Relaxed surfaces of TlAsO4 (Cmcm)

Miller indices refer to the conventional cell with roughly a = 5.7 Å, b = 8.5 Å, c = 7.0 Å. A slab's termination, or an adsorbate's site, needn't be the most stable one. Unless it was free, the lattice is the bulk crystal's, which may come from another functional.

A (011) slab (8 As, 32 O and 8 Tl atoms), relaxed in r2SCAN+rVV10 with the first 16 atoms held:
48
Lattice="5.7058 0 0 0 10.7601 0 0 0 24.9933" pbc="T T F"
As 2.853 8.758 10.532
Tl 0 0 11.158
Tl 2.853 5.38 11.158
As 2.853 2.003 11.783
O 2.853 9.17 12.161
O 2.853 3.586 12.347
O 1.443 1.285 12.437
O 4.263 1.285 12.437
O 0 4.232 12.647
O 1.41 6.533 12.556
O 4.296 6.533 12.556
O 0 9.408 12.832
As 0 5.815 13.21
Tl 0 2.438 13.836
Tl 2.853 7.818 13.836
As 0 9.821 14.462
O 1.384 1.849 7.249
O 4.322 1.849 7.249
O 0 5.138 7.155
O 0 10.237 7.338
As 0 1.137 7.895
Tl 2.853 2.932 8.431
Tl 0 8.511 8.472
As 0 5.132 8.773
O 1.415 4.42 9.505
O 4.291 4.42 9.505
O 0 6.736 9.479
O 0 1.385 9.567
O 1.474 9.514 9.874
O 4.231 9.514 9.874
O 2.853 7.181 9.958
O 2.853 1.623 10.169
O 0 6.195 14.824
O 0 0.637 15.035
O 1.378 9.064 15.119
O 4.327 9.064 15.119
O 2.853 6.433 15.426
O 2.853 1.082 15.515
O 1.438 3.398 15.488
O 4.268 3.398 15.488
As 2.853 2.686 16.221
Tl 2.853 10.067 16.521
Tl 0 4.886 16.562
As 2.853 6.681 17.099
O 1.469 5.969 17.744
O 4.237 5.969 17.744
O 2.853 8.341 17.655
O 2.853 2.68 17.839
